Relaxed structures from a DFT study of these cases:
- an O vacancy with 2 N in place of 2 O beside it near the interface of amorphous HfO2 on amorphous InGaZn4O7
- an O vacancy near the interface of amorphous HfO2 on amorphous InGaZn4O7

They can include metastable forms and reference structures, such as a clean host or a free molecule. Learned potentials proposed many of the starting structures, and made any amorphous part.

A periodic cell (Ga11Hf40In11N2O154Zn44, charge +3, net moment 1 μB), relaxed in r2SCAN:
262
Lattice="11 0 0 0 11 0 0 0 26.5684" pbc="T T T"
O 4.406 8.628 0.11
O 10.95 7.123 0.566
O 2.966 6.478 0.651
In 1.438 2.541 0.863
O 6.761 8.97 0.923
O 9.706 9.491 0.895
Zn 0.109 10.814 1.037
Zn 7.346 7.12 1.129
O 1.899 10.018 1.179
O 6.168 5.574 1.32
Zn 5.925 1.795 1.444
Zn 2.864 8.39 1.421
O 1.292 4.5 1.484
O 5.181 10.998 1.508
In 7.982 10.496 1.619
O 10.831 1.57 2.018
Zn 4.408 6.006 1.981
Zn 3.314 0.07 2.086
Zn 10.15 7.912 2.199
O 7.768 1.438 2.317
O 2.597 1.844 2.469
O 5.339 3.273 2.503
Zn 5.524 9.127 2.51
O 8.875 4.118 2.656
Zn 6.901 4.359 2.689
Ga 9.274 2.357 2.777
O 8.405 7.25 2.797
O 4.197 7.81 2.848
Zn 1.448 5.173 3.242
O 3.437 5.414 3.614
O 7.028 9.937 3.581
Zn 0.961 1.827 3.723
In 3.706 3.206 3.725
O 0.084 6.494 3.657
O 10.248 9.16 3.909
O 3.941 10.569 3.954
In 9.028 5.688 4.117
Zn 5.745 0.217 4.346
O 1.699 3.513 4.439
O 9.937 1.858 4.506
O 2.159 8.343 4.541
Zn 8.192 8.678 4.479
O 7.068 4.854 4.6
Ga 3.591 7.05 4.587
Zn 10.126 10.923 4.714
Ga 0.381 7.937 4.776
O 5.018 2.055 4.989
O 1.247 0.281 5.087
Ga 2.717 10.015 5.148
Zn 6.363 3.338 5.476
O 8.242 7.167 5.683
O 5.028 7.374 5.683
Zn 1.025 4.657 5.923
O 10.028 4.93 5.858
Zn 9.55 3.036 6.101
Zn 6.5 6.13 6.056
O 8.874 10.35 6.088
O 2.345 6.076 6.266
O 5.971 10.815 6.345
Ga 1.164 1.321 6.645
O 0.059 7.911 6.58
Zn 4.644 1.281 6.723
O 7.758 2.378 6.716
Zn 5.333 8.961 6.734
Ga 7.652 0.462 6.892
O 0.435 2.961 6.932
O 5.384 4.516 6.87
O 3.269 9.466 6.862
In 9.461 6.529 7.314
O 2.839 1.098 7.397
Zn 3.702 5.257 7.414
Zn 10.17 9.534 7.361
Zn 1.937 7.586 7.582
O 0.097 0.251 7.722
O 7.676 5.468 8.012
O 6.332 8.289 8.342
O 5.244 2.001 8.441
In 6.619 3.607 8.392
Ga 2.639 10.404 8.444
O 7.662 0.195 8.706
Zn 0.663 3.875 8.715
O 10.759 5.599 8.716
O 2.632 4.085 8.807
O 3.519 6.818 8.84
O 9.411 8.388 8.794
O 1.46 9.019 8.876
Zn 3.318 2.302 9.161
Ga 0.24 0.921 9.439
Zn 4.607 8.305 9.429
Zn 5.707 0.529 9.575
In 6.72 6.41 9.596
O 4.195 10.199 9.559
In 7.681 9.298 9.743
O 2.022 0.708 9.825
O 10.673 2.591 9.805
O 5.438 4.765 10.086
Zn 8.364 1.268 10.295
In 10.918 8.994 10.343
O 7.466 2.992 10.355
In 3.388 5.381 10.391
Ga 10.258 5.926 10.422
O 10.043 10.958 10.44
O 8.417 6.127 10.875
O 5.999 7.926 10.869
O 4.089 1.963 10.968
O 6.879 0.056 11.075
O 0.36 7.167 11.203
Zn 5.661 3.118 11.351
In 3.336 10.908 11.479
Zn 8.381 4.229 11.576
O 8.787 8.953 11.554
O 10.402 4.542 11.669
Zn 10.672 2.597 11.765
O 2.406 4.419 11.936
O 1.566 9.745 11.906
O 3.631 6.784 12.099
Zn 1.999 7.887 12.17
Zn 2.706 2.55 12.349
Zn 9.294 10.694 12.323
Zn 8.272 7.356 12.527
Ga 5.091 7.796 12.566
O 4.667 9.611 12.571
N 9.063 1.637 12.682
Zn 6.507 10.273 12.71
O 0.936 1.797 12.985
Zn 0.127 5.567 13.13
N 5.554 3.376 13.281
O 3.672 0.884 13.434
O 6.501 6.93 13.435
O 8.148 4.296 13.492
Zn 2.912 5.282 13.582
Zn 1.092 10.817 13.657
O 1.434 6.925 13.785
Zn 6.358 5.005 13.898
O 9.583 6.731 13.893
O 10.221 9.949 13.874
Ga 8.889 2.759 14.27
O 7.171 9.506 14.275
O 2.785 3.239 14.361
Zn 10.878 8.151 14.377
Zn 4.03 10.186 14.524
O 10.624 4.175 14.593
Hf 4.475 2.291 14.783
O 4.518 8.161 14.765
O 2.123 9.512 14.798
Hf 0.918 2.586 15.039
Hf 9.168 5.428 15.437
Hf 8.805 10.162 15.383
O 1.374 0.762 15.535
O 9.912 1.723 15.464
O 3.081 5.694 15.469
Hf 2.583 7.654 15.537
Hf 6.45 7.798 15.549
O 7.17 5.822 15.657
O 4.824 0.626 15.935
O 8.244 3.614 16.012
O 8.52 8.247 16.095
O 4.941 3.708 16.184
O 0.647 7.688 16.194
O 7.643 0.559 16.285
O 10.384 9.897 16.562
O 1.692 3.323 16.788
Hf 1.406 10.328 16.946
O 5.341 6.642 17.029
O 5.97 9.139 17.009
Hf 3.28 4.624 17.181
O 2.91 8.857 17.216
Hf 8.8 2.022 17.31
O 9.742 5.985 17.258
Hf 6.51 4.735 17.442
Hf 5.92 0.101 17.567
Hf 10.204 7.996 17.566
O 2.019 0.771 18.131
O 10.181 3.474 18.185
Hf 4.478 7.979 18.23
O 10.281 0.966 18.272
O 7.314 3.031 18.316
O 2.935 6.306 18.284
Hf 0.905 2.335 18.57
O 4.851 4.39 18.568
O 0.355 9.453 18.691
O 7.651 0.485 18.772
O 7.592 5.856 18.794
O 8.75 8.718 18.887
O 4.776 9.976 18.898
O 5.167 1.564 19.181
O 2.318 3.858 19.178
Hf 9.456 5.078 19.262
O 0.316 6.953 19.326
Hf 9.422 10.608 19.592
O 5.632 7.496 19.838
Hf 4.188 3.27 20.115
Hf 1.83 5.722 20.092
Hf 7.202 2.039 20.274
Hf 7.667 7.724 20.283
Hf 1.105 8.806 20.418
Hf 4.386 0.018 20.52
O 8.585 3.685 20.49
O 0.649 2.034 20.567
O 2.789 7.599 20.614
O 2.431 10.341 20.595
O 10.934 4.717 20.726
O 8.981 1.171 20.795
O 8.976 6.438 20.962
O 5.901 3.429 21.122
O 10.904 10.386 21.087
O 3.362 1.694 21.188
O 3.564 5.016 21.185
O 6.229 0.522 21.346
O 8.371 9.557 21.256
Hf 10.011 2.746 21.61
Hf 4.709 7.426 21.686
Hf 1.609 0.735 21.884
O 4.737 9.495 21.871
O 10.978 8.006 22.07
O 6.735 8.02 22.151
O 1.413 5.961 22.307
Hf 10.235 5.931 22.495
O 5.786 5.91 22.617
O 7.877 2.544 22.724
Hf 6.633 10.066 22.684
Hf 9.945 9.859 22.895
O 10.848 1.192 22.971
O 1.787 3.252 22.988
Hf 6.552 4.084 22.965
Hf 2.974 4.712 23.144
O 1.604 9.748 23.06
O 10.345 3.972 23.208
O 3.585 7.3 23.367
O 8.287 5.449 23.509
Hf 1.555 7.726 23.488
O 4.647 3.514 23.632
O 8.324 10.885 23.562
O 2.382 0.986 23.826
O 8.882 8.242 23.761
Hf 7.125 7.107 24.095
O 5.763 0.633 24.189
Hf 0.582 2.488 24.508
O 10.972 6.729 24.486
O 6.098 8.918 24.483
Hf 7.757 1.478 24.663
Hf 4.06 1.888 24.801
O 10.777 9.696 24.798
Zn 9.157 4.133 24.883
O 2.463 5.688 24.854
O 7.169 3.557 25.014
O 9.538 2.172 25.12
Hf 1.865 10.431 25.121
O 5.618 6.119 25.231
O 2.152 8.397 25.305
Hf 3.922 7.156 25.481
O 2.47 2.906 25.633
O 0.028 4.108 25.743
Hf 9.855 8.104 25.674
O 3.724 0.067 25.762
O 8.174 7.037 25.917
O 0.792 0.935 26.038
Hf 5.592 10.178 26.062
O 7.322 0.36 26.313
O 5.244 2.63 26.342
Zn 5.944 4.464 26.285
Hf 1.109 5.667 26.421

A periodic cell (Ga11Hf40In11N2O154Zn44, charge +3, net moment 1 μB), relaxed in r2SCAN:
262
Lattice="11 0 0 0 11 0 0 0 26.5684" pbc="T T T"
O 4.414 8.659 0.053
O 2.98 6.486 0.608
O 10.96 7.158 0.585
In 1.425 2.589 0.868
O 6.761 8.986 0.894
O 9.69 9.512 0.918
Zn 0.076 10.85 1.015
Zn 7.323 7.133 1.127
O 1.884 10.043 1.087
O 6.154 5.579 1.329
Zn 2.855 8.411 1.336
O 5.197 0.019 1.493
Zn 5.893 1.833 1.473
O 1.306 4.546 1.483
In 7.957 10.517 1.626
Zn 4.362 5.952 1.945
Zn 3.308 0.097 2.005
O 10.795 1.602 2.009
Zn 10.114 7.906 2.217
O 7.723 1.456 2.326
O 2.572 1.847 2.457
O 5.273 3.304 2.534
Zn 5.512 9.152 2.466
O 8.818 4.122 2.674
Zn 6.849 4.367 2.719
Ga 9.232 2.365 2.788
O 8.361 7.251 2.807
O 4.199 7.811 2.759
Zn 1.4 5.165 3.27
O 3.391 5.43 3.62
O 6.995 9.934 3.577
Zn 0.921 1.807 3.701
O 0.017 6.447 3.674
In 3.649 3.203 3.761
O 10.241 9.119 3.912
O 3.901 10.517 3.859
In 8.954 5.683 4.14
Zn 5.679 0.192 4.338
O 1.636 3.491 4.442
O 9.877 1.82 4.508
Ga 3.65 7.109 4.458
O 2.138 8.278 4.523
Zn 8.139 8.665 4.506
O 6.991 4.815 4.639
Zn 10.082 10.885 4.688
Ga 0.354 7.878 4.786
O 1.203 0.252 5.03
O 4.939 2.01 5.002
Ga 2.674 9.992 5.066
Zn 6.285 3.293 5.499
O 8.162 7.131 5.693
O 4.992 7.333 5.662
O 9.911 4.863 5.866
Zn 0.894 4.577 5.956
O 8.803 10.285 6.036
Zn 9.442 2.977 6.11
Zn 6.425 6.066 6.118
O 5.909 10.787 6.327
O 2.164 5.913 6.46
Ga 1.089 1.274 6.602
O 10.965 7.827 6.566
O 7.661 2.317 6.738
Zn 5.288 8.924 6.725
Zn 4.582 1.237 6.752
O 3.287 9.503 6.75
Ga 7.597 0.397 6.863
O 0.326 2.885 6.948
O 5.256 4.404 6.913
In 9.362 6.456 7.33
Zn 10.087 9.453 7.318
O 2.757 1.084 7.351
Zn 3.591 5.144 7.502
O 0.025 0.168 7.649
Zn 1.749 7.384 7.681
O 7.544 5.387 7.993
O 6.275 8.207 8.314
Ga 2.574 10.33 8.3
In 6.493 3.517 8.441
O 5.117 1.898 8.55
O 7.61 0.106 8.667
Zn 0.556 3.769 8.743
O 10.644 5.485 8.716
O 9.338 8.295 8.744
O 1.4 8.956 8.783
O 3.428 6.733 8.904
O 2.517 3.98 8.995
Zn 3.227 2.197 9.241
Ga 0.137 0.803 9.381
Zn 4.562 8.212 9.391
O 4.138 10.118 9.426
Zn 5.723 0.364 9.54
In 6.642 6.306 9.622
O 1.942 0.628 9.723
O 10.552 2.457 9.809
In 7.645 9.191 9.763
O 5.293 4.693 10.085
Zn 8.316 1.193 10.262
In 10.866 8.852 10.293
O 7.321 2.887 10.429
O 9.959 10.841 10.387
In 3.233 5.366 10.496
Ga 10.22 5.788 10.458
O 5.977 7.869 10.838
O 8.364 5.992 10.862
O 6.919 10.899 11.042
O 0.451 7.002 11.071
O 3.915 1.791 11.193
In 3.179 10.723 11.267
Zn 5.494 3.116 11.412
O 8.889 8.776 11.496
Zn 8.322 4.12 11.615
O 10.348 4.396 11.686
O 1.426 9.641 11.745
Zn 10.601 2.435 11.784
O 3.633 6.779 12.146
O 2.183 4.499 12.152
Zn 1.947 7.832 12.213
Zn 9.214 10.517 12.304
Zn 2.605 2.613 12.374
O 4.599 9.64 12.378
Zn 8.281 7.252 12.497
Ga 5.114 7.832 12.563
N 9.045 1.459 12.733
Zn 6.39 10.614 12.838
O 0.954 1.639 12.97
Zn 0.468 5.298 13.048
N 5.069 4.058 13.085
O 6.558 6.971 13.419
O 8.106 4.117 13.523
Zn 3.47 5.152 13.571
Zn 1.023 10.667 13.591
O 9.562 6.59 13.841
O 1.302 6.947 13.818
O 5.25 0.784 13.87
O 10.211 9.889 13.909
Zn 6.423 5.032 14.022
O 7.253 9.559 14.245
Ga 8.925 2.619 14.289
O 2.397 9.456 14.281
Zn 4.209 10.137 14.335
O 2.919 2.692 14.37
Zn 10.722 8.042 14.353
O 10.713 3.955 14.529
O 4.621 8.145 14.655
Hf 4.708 2.269 15.041
Hf 0.996 2.384 15.08
Hf 9.264 5.276 15.325
Hf 2.584 7.737 15.323
O 3.068 5.728 15.406
Hf 8.828 10.293 15.412
O 1.341 0.5 15.521
O 9.908 1.559 15.503
Hf 6.571 7.863 15.488
O 7.301 5.862 15.645
O 8.285 3.545 16.007
O 5.136 3.973 16.053
O 8.546 8.341 16.098
O 0.7 8.075 16.167
O 7.555 0.654 16.304
O 4.598 1.074 16.545
O 1.799 3.279 16.737
O 10.24 10.027 16.8
O 5.907 9.248 16.906
O 5.454 6.712 17.018
O 2.972 8.938 17.039
O 9.819 6.012 17.065
Hf 1.344 10.278 17.093
Hf 3.319 4.725 17.16
Hf 8.8 2.036 17.378
Hf 6.596 4.831 17.425
Hf 10.165 7.998 17.534
Hf 5.944 0.173 17.663
O 10.25 3.537 18.131
Hf 4.523 8.074 18.129
O 1.972 0.759 18.203
O 2.965 6.378 18.263
O 10.307 1.054 18.387
O 7.362 3.123 18.352
O 4.89 4.409 18.492
Hf 0.943 2.389 18.586
O 7.705 0.57 18.811
O 7.725 5.979 18.763
O 0.422 9.322 18.797
O 8.772 8.744 18.899
O 4.82 10.007 18.967
O 2.353 3.932 19.139
Hf 9.59 5.156 19.212
O 0.177 6.706 19.163
O 5.259 1.624 19.289
Hf 9.437 10.638 19.627
O 5.619 7.516 19.797
Hf 4.238 3.341 20.096
Hf 1.813 5.765 20.074
Hf 7.686 7.702 20.243
Hf 7.252 2.127 20.345
O 8.663 3.742 20.483
Hf 4.461 0.098 20.584
O 0.698 2.116 20.584
O 2.747 7.629 20.642
Hf 1.198 8.97 20.577
O 2.493 10.465 20.682
O 9.013 1.212 20.847
O 10.976 4.723 20.767
O 9 6.459 20.979
O 5.931 3.546 21.121
O 10.926 10.497 21.118
O 3.422 1.797 21.207
O 3.555 5.04 21.185
O 8.406 9.59 21.269
O 6.29 0.573 21.41
Hf 10.047 2.806 21.612
Hf 4.731 7.462 21.665
Hf 1.654 0.885 21.936
O 4.798 9.524 21.873
O 6.772 8.017 22.118
O 10.991 8.034 22.071
O 1.415 5.975 22.318
Hf 10.235 5.956 22.499
O 5.769 5.958 22.628
O 7.847 2.599 22.709
Hf 6.721 10.05 22.658
Hf 9.999 9.926 22.929
O 10.87 1.229 23.013
O 1.766 3.2 22.953
Hf 6.54 4.143 22.995
O 1.566 9.755 23.048
Hf 2.937 4.69 23.121
O 10.344 4.006 23.241
O 3.603 7.381 23.358
O 8.288 5.493 23.51
Hf 1.565 7.728 23.504
O 4.635 3.55 23.646
O 8.356 10.94 23.566
O 8.89 8.311 23.785
O 2.437 0.979 23.858
Hf 7.148 7.148 24.1
O 5.758 0.691 24.24
Hf 0.552 2.529 24.543
O 10.967 6.762 24.504
O 6.139 8.963 24.459
Hf 7.745 1.513 24.661
Hf 4.074 1.928 24.845
O 2.452 5.728 24.806
O 10.788 9.751 24.847
Zn 9.141 4.18 24.905
O 7.18 3.598 25.024
O 9.525 2.213 25.143
O 5.646 6.145 25.232
Hf 1.876 10.453 25.162
O 2.147 8.413 25.317
Hf 3.944 7.171 25.443
O 2.441 2.969 25.618
Hf 9.856 8.145 25.695
O 3.727 0.118 25.818
O 0.002 4.155 25.769
O 8.187 7.056 25.926
O 0.791 0.981 26.048
Hf 5.608 10.223 26.036
O 7.348 0.38 26.305
Zn 5.958 4.484 26.29
O 5.221 2.674 26.387
Hf 1.11 5.708 26.409

A periodic cell (Ga11Hf40In11N2O154Zn44, charge +4), relaxed in r2SCAN:
262
Lattice="11 0 0 0 11 0 0 0 26.5684" pbc="T T T"
O 4.338 8.576 0.102
O 2.904 6.387 0.599
O 10.879 7.112 0.59
In 1.452 2.518 0.896
O 9.645 9.494 0.914
O 6.687 8.96 0.955
Zn 0.084 10.773 1.112
Zn 7.283 7.112 1.161
O 6.118 5.557 1.326
O 1.841 9.946 1.252
O 1.152 4.47 1.446
Zn 2.81 8.314 1.426
Zn 5.847 1.78 1.497
O 5.123 10.963 1.567
In 7.91 10.481 1.654
O 10.801 1.548 2.028
Zn 4.338 5.923 1.965
Zn 3.256 0.003 2.122
Zn 10.083 7.866 2.228
O 7.715 1.406 2.372
O 2.575 1.798 2.485
O 5.303 3.263 2.58
Zn 5.464 9.073 2.566
O 8.841 4.076 2.658
Zn 6.873 4.339 2.683
Ga 9.235 2.316 2.795
O 8.341 7.201 2.822
O 4.149 7.729 2.834
Zn 1.373 5.099 3.221
O 3.352 5.35 3.594
O 6.979 9.877 3.615
Zn 0.912 1.761 3.73
O 0.015 6.407 3.67
In 3.661 3.157 3.769
O 10.205 9.079 3.913
O 3.904 10.462 3.958
In 8.981 5.628 4.135
Zn 5.693 0.14 4.378
O 1.637 3.448 4.433
O 9.888 1.778 4.519
O 2.1 8.239 4.512
Zn 8.137 8.611 4.517
O 7.044 4.774 4.621
Ga 3.549 6.973 4.567
Zn 10.067 10.842 4.71
Ga 0.325 7.847 4.783
O 4.957 1.945 5.01
O 1.183 0.184 5.054
Ga 2.65 9.915 5.116
Zn 6.318 3.229 5.386
O 8.193 7.087 5.709
O 4.979 7.265 5.683
Zn 0.953 4.578 5.921
O 9.964 4.837 5.879
Zn 9.483 2.946 6.106
Zn 6.454 6.029 6.066
O 8.823 10.229 6.079
O 2.287 5.967 6.282
O 5.91 10.702 6.388
Ga 1.091 1.222 6.613
O 0.01 7.805 6.585
Zn 4.603 1.189 6.748
O 7.685 2.248 6.701
O 5.303 4.375 6.833
Zn 5.299 8.836 6.755
O 3.205 9.315 6.806
Ga 7.61 0.325 6.909
O 0.38 2.861 6.928
O 2.776 0.969 7.32
In 9.402 6.425 7.337
Zn 3.651 5.151 7.408
Zn 10.105 9.413 7.367
Zn 1.907 7.508 7.544
O 0.031 0.143 7.694
O 7.597 5.348 8.012
In 6.557 3.461 8.289
Ga 2.592 10.291 8.33
O 6.31 8.155 8.38
O 5.131 1.873 8.524
O 7.64 0.038 8.72
Zn 0.632 3.758 8.699
O 10.68 5.449 8.734
O 3.489 6.743 8.817
O 9.372 8.25 8.805
O 1.42 8.937 8.847
O 2.598 3.976 8.856
Zn 3.256 2.184 9.183
Ga 0.172 0.778 9.414
O 4.176 10.089 9.423
Zn 5.769 0.333 9.504
Zn 4.607 8.191 9.46
In 6.667 6.27 9.621
O 1.999 0.642 9.739
O 10.702 2.469 9.829
In 7.669 9.138 9.838
O 5.326 4.666 10.104
O 7.355 2.802 10.184
In 10.903 8.824 10.344
Zn 8.318 1.11 10.426
In 3.291 5.373 10.378
O 10.005 10.809 10.443
Ga 10.259 5.804 10.452
O 8.388 5.945 10.892
O 5.996 7.791 10.927
O 6.879 10.847 11.096
O 4.04 1.758 11.169
Zn 5.573 3.027 11.208
Zn 8.427 3.974 11.234
O 0.41 6.996 11.205
In 3.235 10.704 11.252
O 8.896 8.715 11.586
O 10.303 4.366 11.696
Zn 10.773 2.41 11.771
O 1.468 9.688 11.784
O 2.33 4.379 11.943
O 3.614 6.78 12.106
Zn 2.734 2.553 12.335
Zn 9.252 10.501 12.347
Zn 1.979 7.931 12.38
O 4.56 9.579 12.417
N 9.081 1.541 12.572
Zn 8.321 7.139 12.567
Ga 5.106 7.767 12.65
Zn 6.315 10.578 12.892
O 1.108 1.625 12.983
O 7.529 3.428 13.002
N 6.233 3.317 13.145
Zn 0.113 5.383 13.129
Zn 2.877 5.413 13.43
O 6.583 6.834 13.515
Zn 1.107 10.61 13.657
O 1.301 6.784 13.814
O 10.304 9.805 13.873
O 5.122 0.609 14.046
O 9.553 6.367 14.076
Ga 9.255 2.479 14.192
O 7.416 9.603 14.215
O 3.147 2.85 14.301
O 2.304 9.185 14.331
Zn 10.716 7.944 14.415
Zn 4.072 9.999 14.395
O 10.747 3.854 14.48
Zn 6.239 5.176 14.462
O 4.727 8.131 14.684
Hf 4.964 2.371 14.898
Hf 1.215 2.398 15.029
O 3.147 5.71 15.241
Hf 9.018 10.358 15.411
O 1.695 0.547 15.481
O 10.122 1.427 15.495
O 8.363 3.404 15.54
Hf 6.72 8.035 15.485
Hf 2.494 7.622 15.624
Hf 9.453 5.144 15.773
O 7.539 5.875 15.809
O 5.263 4.276 15.882
O 0.586 7.584 16.205
O 8.645 8.495 16.2
O 7.715 0.677 16.317
O 1.835 3.464 16.621
O 10.589 9.999 16.609
O 4.948 1.598 16.661
O 5.917 9.504 16.794
Hf 3.365 4.794 17.02
O 5.716 7.025 17.032
O 2.899 9.231 17.076
Hf 8.874 2.155 17.268
Hf 1.47 10.658 17.273
O 10.289 3.725 17.547
O 9.667 6.195 17.485
Hf 6.514 5.22 17.574
O 3.144 6.723 17.585
Hf 6.071 0.4 17.683
Hf 10.263 8.182 17.663
Hf 4.605 8.366 18.023
O 7.814 3.761 18.09
O 2.068 1.25 18.201
O 10.335 1.247 18.357
O 4.862 4.477 18.427
Hf 0.875 2.788 18.582
O 7.773 0.964 18.829
O 0.345 9.682 18.83
O 8.747 8.962 18.926
O 4.818 10.258 18.858
O 2.414 4.212 18.986
O 7.484 6.187 19.036
Hf 9.219 5.043 19.23
O 5.353 1.765 19.39
O 0.504 7.213 19.357
Hf 9.501 10.819 19.701
O 5.567 7.836 19.778
Hf 4.21 3.39 20.082
O 0.044 4.468 20.114
Hf 1.669 5.769 20.23
Hf 7.682 7.874 20.311
O 0.772 2.052 20.515
Hf 1.14 8.887 20.519
Hf 4.417 0.144 20.576
O 8.653 3.656 20.558
O 2.479 10.441 20.563
Hf 7.192 2.135 20.663
O 2.762 7.583 20.69
O 9.104 6.52 20.876
O 9.06 1.264 21.029
O 5.875 3.713 21.101
O 3.41 1.819 21.22
O 10.963 10.497 21.156
O 3.345 4.903 21.263
O 8.453 9.659 21.319
O 6.276 0.484 21.397
Hf 10.252 2.867 21.597
Hf 4.651 7.577 21.667
Hf 1.642 0.804 21.921
O 4.679 9.62 21.938
O 10.964 8.136 22.136
O 6.726 8.108 22.164
O 1.165 5.918 22.258
O 5.608 6.025 22.545
O 7.407 2.516 22.755
Hf 9.885 6.285 22.755
Hf 6.564 10.106 22.813
O 1.393 3.144 22.863
Hf 9.898 10.004 22.9
O 10.812 1.167 22.982
O 10.077 4.257 23.024
Hf 6.329 4.232 23.101
Hf 2.676 4.554 23.143
O 1.703 9.745 23.068
O 3.547 7.435 23.38
O 8.035 5.572 23.452
Hf 1.534 7.72 23.504
O 4.43 3.538 23.652
O 8.905 8.122 23.708
O 8.244 10.893 23.683
O 2.325 1.022 23.88
O 5.661 0.611 24.234
Hf 7.003 7.178 24.161
O 6.02 8.948 24.538
Hf 0.458 2.356 24.614
O 10.929 6.774 24.577
Hf 7.601 1.552 24.729
O 2.334 5.739 24.744
Zn 9.093 4.131 24.838
O 10.739 9.717 24.788
Hf 4.017 1.901 24.915
O 9.459 2.115 25.039
O 7.164 3.647 25.036
Hf 1.838 10.397 25.122
O 5.547 6.048 25.177
O 2.064 8.372 25.346
Hf 3.859 7.117 25.459
O 2.343 2.983 25.587
O 10.928 4.127 25.623
Hf 9.812 8.157 25.731
O 3.635 0.066 25.842
O 8.1 7.13 25.929
O 0.771 0.898 26.099
Hf 5.502 10.184 26.153
Zn 5.906 4.399 26.347
O 7.22 0.395 26.365
O 5.129 2.586 26.389
Hf 1.013 5.652 26.383
